Relaxed structures: Ni(001) on CaMoO4(001) (scheelite structure)

The metal film is strained to fit the substrate, and the learned potential PET-MAD placed it. DFT then relaxed the substrate's upper half and the film's two nearest planes, with the rest of the film rigid.

The interface (8 Ca, 8 Mo, 36 Ni and 32 O atoms), relaxed in r2SCAN+rVV10:
84
Lattice="5.202 5.202 0 -5.202 5.202 0 0 0 28.2711" pbc="T T F"
O -0.864 1.443 5.5
O 0.867 3.76 5.501
O -0.864 6.645 5.5
O 0.867 8.961 5.501
Mo 0.002 2.601 6.484
Ca -2.599 5.202 6.517
Ca 2.603 5.202 6.517
Mo 0.002 7.803 6.484
O 1.293 1.712 7.385
O -1.29 3.489 7.385
O 1.293 6.915 7.385
O -1.29 8.691 7.385
O -3.95 4.361 8.304
O 1.252 4.361 8.304
O -1.25 6.042 8.303
O 3.952 6.042 8.303
Ca -2.6 2.601 9.239
Ca 2.602 2.601 9.239
Mo -5.201 5.202 9.254
Mo 0.001 5.202 9.254
O 0.794 1.262 10.218
O -0.794 3.94 10.218
O 0.794 6.464 10.218
O -0.794 9.142 10.218
O -3.408 3.902 11.134
O 1.793 3.918 11.139
O -1.791 6.504 11.135
O 3.411 6.489 11.141
Mo -2.599 5.202 12.041
Mo 2.603 5.202 12.065
Ca 0.002 2.601 12.156
Ca 0.002 7.802 12.159
O -1.341 4.432 13.017
O 3.86 4.411 13.034
O -3.857 5.972 13.017
O 1.346 5.991 13.035
O -1.289 1.833 14.146
O 1.299 3.366 14.151
O -1.278 7.063 14.22
O 1.291 8.542 14.214
Ca -5.186 5.19 14.816
Ca -0.009 5.209 14.818
Mo 2.599 2.639 15.137
Mo 2.613 7.761 15.133
O -1.714 4.053 15.875
O 3.445 4.094 15.925
O -3.483 6.346 15.874
O 1.767 6.306 15.919
Ni -2.6 5.2 17.327
Ni 0.805 1.744 17.471
Ni 2.594 3.424 17.535
Ni -0.801 3.455 17.472
Ni 2.607 6.978 17.533
Ni 0.871 5.217 17.603
Ni 4.33 5.186 17.599
Ni -0.847 6.928 17.689
Ni 0.845 8.674 17.686
Ni -2.587 3.489 19.248
Ni -2.616 6.911 19.25
Ni -0.87 1.734 19.257
Ni 0.87 3.464 19.258
Ni -4.327 5.215 19.256
Ni -0.876 5.186 19.258
Ni 2.601 5.202 19.293
Ni 0.884 6.936 19.308
Ni -0.884 8.668 19.308
Ni 0.866 1.733 21.025
Ni -0.867 3.467 21.025
Ni 2.6 3.467 21.025
Ni -2.602 5.201 21.025
Ni 0.867 5.201 21.025
Ni 4.334 5.201 21.025
Ni -0.867 6.935 21.025
Ni 2.601 6.935 21.025
Ni 0.867 8.669 21.025
Ni -0.867 1.733 22.758
Ni -2.602 3.467 22.758
Ni 0.867 3.467 22.758
Ni -4.335 5.201 22.758
Ni -0.867 5.201 22.758
Ni 2.6 5.201 22.758
Ni -2.602 6.935 22.758
Ni 0.866 6.935 22.758
Ni -0.868 8.669 22.758

The substrate's slab alone (8 Ca, 8 Mo and 32 O atoms), relaxed in r2SCAN+rVV10:
48
Lattice="5.202 5.202 0 -5.202 5.202 0 0 0 28.2711" pbc="T T F"
O -0.864 1.443 5.5
O 0.867 3.76 5.501
O -0.864 6.645 5.5
O 0.867 8.961 5.501
Mo 0.002 2.601 6.484
Ca -2.599 5.202 6.517
Ca 2.603 5.202 6.517
Mo 0.002 7.803 6.484
O 1.293 1.712 7.385
O -1.29 3.489 7.385
O 1.293 6.915 7.385
O -1.29 8.691 7.385
O -3.95 4.361 8.304
O 1.252 4.361 8.304
O -1.25 6.042 8.303
O 3.952 6.042 8.303
Ca -2.6 2.601 9.239
Ca 2.602 2.601 9.239
Mo -5.201 5.202 9.254
Mo 0.001 5.202 9.254
O 0.794 1.262 10.218
O -0.794 3.94 10.218
O 0.794 6.464 10.218
O -0.794 9.142 10.218
O -3.403 3.962 11.125
O 1.799 3.962 11.125
O -1.8 6.443 11.126
O 3.402 6.443 11.126
Ca 0.001 2.601 12.098
Mo -2.601 5.202 12.104
Mo 2.602 5.202 12.104
Ca 0.001 7.803 12.098
O -1.348 4.348 13.044
O 3.854 4.348 13.044
O -3.853 6.056 13.045
O 1.349 6.056 13.045
O -1.313 1.703 13.953
O 1.316 3.498 13.951
O -1.313 6.905 13.953
O 1.316 8.7 13.951
Ca -5.201 5.202 14.825
Ca 0.001 5.202 14.825
Mo -2.6 2.601 14.852
Mo 2.602 2.601 14.852
O -1.73 3.753 15.838
O 3.472 3.753 15.838
O -3.471 6.653 15.838
O 1.731 6.653 15.838

The strained film alone (36 Ni atoms), relaxed in r2SCAN+rVV10:
36
Lattice="5.202 5.202 0 -5.202 5.202 0 0 0 28.2711" pbc="T T F"
Ni 1.149 1.243 18.074
Ni -0.585 2.977 18.074
Ni 2.883 2.976 18.074
Ni -2.319 4.711 18.074
Ni 1.149 4.71 18.074
Ni 4.617 4.71 18.074
Ni -0.585 6.444 18.074
Ni 2.883 6.444 18.074
Ni 1.149 8.178 18.074
Ni -0.585 1.242 19.746
Ni -2.319 2.976 19.746
Ni 1.149 2.976 19.746
Ni -4.053 4.71 19.746
Ni -0.585 4.71 19.746
Ni 2.883 4.71 19.746
Ni -2.319 6.444 19.746
Ni 1.149 6.444 19.746
Ni -0.585 8.178 19.746
Ni 1.148 1.241 21.51
Ni -0.586 2.975 21.51
Ni 2.882 2.975 21.51
Ni -2.32 4.709 21.51
Ni 1.148 4.709 21.51
Ni 4.616 4.709 21.51
Ni -0.586 6.443 21.51
Ni 2.882 6.443 21.51
Ni 1.148 8.177 21.51
Ni -0.586 1.241 23.243
Ni -2.32 2.975 23.243
Ni 1.148 2.975 23.243
Ni -4.054 4.709 23.243
Ni -0.586 4.709 23.243
Ni 2.882 4.709 23.243
Ni -2.32 6.443 23.243
Ni 1.148 6.443 23.243
Ni -0.586 8.177 23.243
